Relaxed crystal structures

CrGe3Te5 (P3m1), relaxed in r2SCAN+rVV10:
{"group": "P3m1", "cell": {"a": 4.012, "c": 17.486}, "sites": [["Te", "1a", 0, 0, 0.08], ["Ge", "1b", "1/3", "2/3", 0.1653], ["Te", "1c", "2/3", "1/3", 0.2955], ["Cr", "1a", 0, 0, 0.3799], ["Te", "1b", "1/3", "2/3", 0.4648], ["Ge", "1c", "2/3", "1/3", 0.5903], ["Te", "1a", 0, 0, 0.6777], ["Ge", "1b", "1/3", "2/3", 0.8109], ["Te", "1c", "2/3", "1/3", 0.8953]]}

AlGe3Te5 (P3m1), no spin, relaxed in r2SCAN+rVV10:
{"group": "P3m1", "cell": {"a": 4.036, "c": 17.452}, "sites": [["Te", "1a", 0, 0, 0.08], ["Ge", "1b", "1/3", "2/3", 0.1651], ["Te", "1c", "2/3", "1/3", 0.2926], ["Al", "1a", 0, 0, 0.3806], ["Te", "1b", "1/3", "2/3", 0.4715], ["Ge", "1c", "2/3", "1/3", 0.5932], ["Te", "1a", 0, 0, 0.6809], ["Ge", "1b", "1/3", "2/3", 0.8123], ["Te", "1c", "2/3", "1/3", 0.8968]]}

K2Pt3Ge4 (I4/mmm), relaxed in r2SCAN+rVV10:
{"group": "I4/mmm", "cell": {"a": 4.56, "c": 18.907}, "sites": [["Pt", "2a", 0, 0, 0], ["Ge", "8g", 0, 0.5, 0.0717], ["Pt", "4e", 0, 0, 0.3788], ["K", "4e", 0, 0, 0.2006]]}

Cs2Pt3Ge4 (I4/mmm), relaxed in r2SCAN+rVV10:
{"group": "I4/mmm", "cell": {"a": 4.622, "c": 20.207}, "sites": [["Pt", "2a", 0, 0, 0], ["Ge", "8g", 0, 0.5, 0.0656], ["Pt", "4e", 0, 0, 0.39], ["Cs", "4e", 0, 0, 0.1986]]}

K2Ca3Co8Ge8 (I4/mmm), relaxed in r2SCAN+rVV10:
{"group": "I4/mmm", "cell": {"a": 3.932, "c": 51.432}, "sites": [["Ca", "2a", 0, 0, 0], ["Ca", "4e", 0, 0, 0.4007], ["Co", "8g", 0, 0.5, 0.0498], ["Co", "8g", 0, 0.5, 0.1487], ["Ge", "4e", 0, 0, 0.4738], ["Ge", "4e", 0, 0, 0.0734], ["Ge", "4e", 0, 0, 0.1255], ["Ge", "4e", 0, 0, 0.328], ["K", "4e", 0, 0, 0.208]]}

Na2Ca3Co8Ge8 (I4/mmm), relaxed in r2SCAN+rVV10:
{"group": "I4/mmm", "cell": {"a": 3.921, "c": 44.324}, "sites": [["Ca", "2a", 0, 0, 0], ["Ca", "4e", 0, 0, 0.3846], ["Co", "8g", 0, 0.5, 0.0578], ["Co", "8g", 0, 0.5, 0.1731], ["Ge", "4e", 0, 0, 0.4696], ["Ge", "4e", 0, 0, 0.085], ["Ge", "4e", 0, 0, 0.1462], ["Ge", "4e", 0, 0, 0.299], ["Na", "4e", 0, 0, 0.2262]]}

KNaCa3Co8Ge8 (I4mm), relaxed in r2SCAN+rVV10:
{"group": "I4mm", "cell": {"a": 3.934, "c": 46.618}, "sites": [["Ca", "2a", 0, 0, 0], ["Ca", "2a", 0, 0, 0.6095], ["Ca", "2a", 0, 0, 0.3905], ["Co", "4b", 0, 0.5, 0.0549], ["Co", "4b", 0, 0.5, 0.1641], ["Co", "4b", 0, 0.5, 0.9451], ["Co", "4b", 0, 0.5, 0.8357], ["Ge", "2a", 0, 0, 0.5288], ["Ge", "2a", 0, 0, 0.0808], ["Ge", "2a", 0, 0, 0.1387], ["Ge", "2a", 0, 0, 0.6902], ["Ge", "2a", 0, 0, 0.4712], ["Ge", "2a", 0, 0, 0.9193], ["Ge", "2a", 0, 0, 0.8613], ["Ge", "2a", 0, 0, 0.309], ["K", "2a", 0, 0, 0.2279], ["Na", "2a", 0, 0, 0.7868]]}

Na2Ni3Ge4 (P-3m1), relaxed in r2SCAN+rVV10:
{"group": "P-3m1", "cell": {"a": 3.605, "c": 14.588}, "sites": [["Ni", "1a", 0, 0, 0], ["Ni", "2c", 0, 0, 0.1686], ["Ge", "2d", "1/3", "2/3", 0.0839], ["Ge", "2d", "1/3", "2/3", 0.7533], ["Na", "2d", "1/3", "2/3", 0.3908]]}

KSrCa3Co8GaGe7 (I4mm), relaxed in r2SCAN+rVV10:
{"group": "I4mm", "cell": {"a": 3.949, "c": 49.94}, "sites": [["Ca", "2a", 0, 0, 0], ["Ca", "2a", 0, 0, 0.6024], ["Ca", "2a", 0, 0, 0.3983], ["Co", "4b", 0, 0.5, 0.0515], ["Co", "4b", 0, 0.5, 0.1531], ["Co", "4b", 0, 0.5, 0.9484], ["Co", "4b", 0, 0.5, 0.847], ["Ge", "2a", 0, 0, 0.5271], ["Ge", "2a", 0, 0, 0.0757], ["Ge", "2a", 0, 0, 0.1294], ["Ge", "2a", 0, 0, 0.6769], ["Ga", "2a", 0, 0, 0.4733], ["Ge", "2a", 0, 0, 0.9253], ["Ge", "2a", 0, 0, 0.8712], ["Ge", "2a", 0, 0, 0.3223], ["K", "2a", 0, 0, 0.2145], ["Sr", "2a", 0, 0, 0.7934]]}

KCa4Co8GaGe7 (I4mm), relaxed in r2SCAN+rVV10:
{"group": "I4mm", "cell": {"a": 3.944, "c": 48.528}, "sites": [["Ca", "2a", 0, 0, 0], ["Ca", "2a", 0, 0, 0.6055], ["Ca", "2a", 0, 0, 0.3952], ["Co", "4b", 0, 0.5, 0.053], ["Co", "4b", 0, 0.5, 0.1577], ["Co", "4b", 0, 0.5, 0.9469], ["Co", "4b", 0, 0.5, 0.8423], ["Ge", "2a", 0, 0, 0.5278], ["Ge", "2a", 0, 0, 0.0779], ["Ge", "2a", 0, 0, 0.1333], ["Ge", "2a", 0, 0, 0.6823], ["Ga", "2a", 0, 0, 0.4726], ["Ge", "2a", 0, 0, 0.9231], ["Ge", "2a", 0, 0, 0.8674], ["Ge", "2a", 0, 0, 0.3161], ["K", "2a", 0, 0, 0.2205], ["Ca", "2a", 0, 0, 0.7939]]}

KBaCa3Co8GaGe7 (I4mm), relaxed in r2SCAN+rVV10:
{"group": "I4mm", "cell": {"a": 3.954, "c": 50.969}, "sites": [["Ca", "2a", 0, 0, 0], ["Ca", "2a", 0, 0, 0.6002], ["Ca", "2a", 0, 0, 0.4004], ["Co", "4b", 0, 0.5, 0.0504], ["Co", "4b", 0, 0.5, 0.1498], ["Co", "4b", 0, 0.5, 0.9495], ["Co", "4b", 0, 0.5, 0.8504], ["Ge", "2a", 0, 0, 0.5265], ["Ge", "2a", 0, 0, 0.0741], ["Ge", "2a", 0, 0, 0.1266], ["Ge", "2a", 0, 0, 0.6731], ["Ga", "2a", 0, 0, 0.4739], ["Ge", "2a", 0, 0, 0.9269], ["Ge", "2a", 0, 0, 0.8738], ["Ge", "2a", 0, 0, 0.3263], ["K", "2a", 0, 0, 0.21], ["Ba", "2a", 0, 0, 0.7929]]}

KSrCa3Co8GaGe7 (P4/nmm), relaxed in r2SCAN+rVV10:
{"group": "P4/nmm", "origin": 2, "cell": {"a": 3.95, "c": 49.862}, "sites": [["Sr", "2c", 0.25, 0.25, 0.0352], ["Ge", "2c", 0.25, 0.25, 0.9351], ["Co", "4f", 0.75, 0.25, 0.0895], ["Ge", "2c", 0.25, 0.25, 0.1136], ["Ca", "2c", 0.25, 0.25, 0.8592], ["Ge", "2c", 0.25, 0.25, 0.1678], ["Co", "4f", 0.75, 0.25, 0.191], ["Ga", "2c", 0.25, 0.25, 0.784], ["Ca", "2c", 0.25, 0.25, 0.2427], ["Ge", "2c", 0.25, 0.25, 0.7303], ["Co", "4f", 0.75, 0.25, 0.2943], ["Ge", "2c", 0.25, 0.25, 0.3185], ["Ca", "2c", 0.25, 0.25, 0.6548], ["Ge", "2c", 0.25, 0.25, 0.3723], ["Co", "4f", 0.75, 0.25, 0.396], ["Ge", "2c", 0.25, 0.25, 0.58], ["K", "2c", 0.25, 0.25, 0.4568]]}
